Relaxed surfaces of Ag2ZnAl (Pmm2)

Miller indices refer to the conventional cell with roughly a = 3.0 Å, b = 3.9 Å, c = 5.7 Å. A slab's termination, or an adsorbate's site, needn't be the most stable one. Unless it was free, the lattice is the bulk crystal's, which may come from another functional.

A (110) slab (6 Ag, 3 Al and 3 Zn atoms), relaxed in RPBE:
12
Lattice="4.9571 0 0 0 5.7033 0 0 0 19.2823" pbc="T T F"
Ag 0.158 1.624 7.085
Zn 2.612 2.893 7.113
Al 0.102 4.425 7.2
Ag 2.62 5.697 7.155
Ag 0.858 0.003 9.641
Ag 3.337 1.635 9.641
Zn 0.858 2.904 9.641
Al 3.337 4.42 9.641
Al 1.614 4.425 12.082
Ag 4.053 5.697 12.127
Ag 1.558 1.624 12.198
Zn 4.061 2.893 12.17

A (110) slab with N added as an adsorbate (6 Ag, 3 Al, 1 N and 3 Zn atoms), relaxed in RPBE with the first 8 atoms held:
13
Lattice="4.9571 0 0 0 5.7033 0 0 0 19.2823" pbc="T T F"
Ag 0.158 1.624 5.835
Zn 2.612 2.893 5.863
Al 0.102 4.425 5.95
Ag 2.62 5.697 5.905
Ag 0.858 0.003 8.391
Ag 3.337 1.635 8.391
Zn 0.858 2.904 8.391
Al 3.337 4.42 8.391
Al 1.744 4.656 10.793
Ag 4.107 0.051 10.895
Ag 1.628 1.592 11.036
Zn 3.926 2.844 11.035
N 0.612 3.547 11.629

A (110) slab with N added as an adsorbate (6 Ag, 3 Al, 1 N and 3 Zn atoms), relaxed in RPBE with the first 8 atoms held:
13
Lattice="4.9571 0 0 0 5.7033 0 0 0 19.2823" pbc="T T F"
Ag 0.158 1.624 5.835
Zn 2.612 2.893 5.863
Al 0.102 4.425 5.95
Ag 2.62 5.697 5.905
Ag 0.858 0.003 8.391
Ag 3.337 1.635 8.391
Zn 0.858 2.904 8.391
Al 3.337 4.42 8.391
Ag 3.983 5.692 10.834
Ag 1.482 1.548 10.933
Al 1.412 4.535 10.927
Zn 4.117 2.823 11.02
N 2.521 3.434 11.823

A (110) slab with N added as an adsorbate (6 Ag, 3 Al, 1 N and 3 Zn atoms), relaxed in RPBE with the first 8 atoms held:
13
Lattice="4.9571 0 0 0 5.7033 0 0 0 19.2823" pbc="T T F"
Ag 0.158 1.624 5.835
Zn 2.612 2.893 5.863
Al 0.102 4.425 5.95
Ag 2.62 5.697 5.905
Ag 0.858 0.003 8.391
Ag 3.337 1.635 8.391
Zn 0.858 2.904 8.391
Al 3.337 4.42 8.391
N 3.173 4.238 10.298
Al 1.524 4.705 10.914
Ag 1.747 1.747 11.019
Ag 4.256 0.375 11.074
Zn 4.403 2.974 11.12

A (110) slab with O added as an adsorbate (6 Ag, 3 Al, 1 O and 3 Zn atoms), relaxed in RPBE with the first 8 atoms held:
13
Lattice="4.9571 0 0 0 5.7033 0 0 0 19.2823" pbc="T T F"
Ag 0.158 1.624 5.835
Zn 2.612 2.893 5.863
Al 0.102 4.425 5.95
Ag 2.62 5.697 5.905
Ag 0.858 0.003 8.391
Ag 3.337 1.635 8.391
Zn 0.858 2.904 8.391
Al 3.337 4.42 8.391
Ag 4.067 0.161 10.797
Al 1.703 4.649 10.854
Ag 1.626 1.564 10.989
Zn 3.984 3.001 10.989
O 0.718 3.565 11.807

A (110) slab with OH added as an adsorbate (6 Ag, 3 Al, 1 H, 1 O and 3 Zn atoms), relaxed in RPBE with the first 8 atoms held:
14
Lattice="4.9571 0 0 0 5.7033 0 0 0 19.2823" pbc="T T F"
Ag 0.158 1.624 5.835
Zn 2.612 2.893 5.863
Al 0.102 4.425 5.95
Ag 2.62 5.697 5.905
Ag 0.858 0.003 8.391
Ag 3.337 1.635 8.391
Zn 0.858 2.904 8.391
Al 3.337 4.42 8.391
Ag 1.411 1.627 10.848
Ag 3.874 5.659 10.777
Zn 3.916 2.897 10.86
Al 1.463 4.375 11.538
O 1.34 4.374 13.275
H 1.595 5.126 13.828
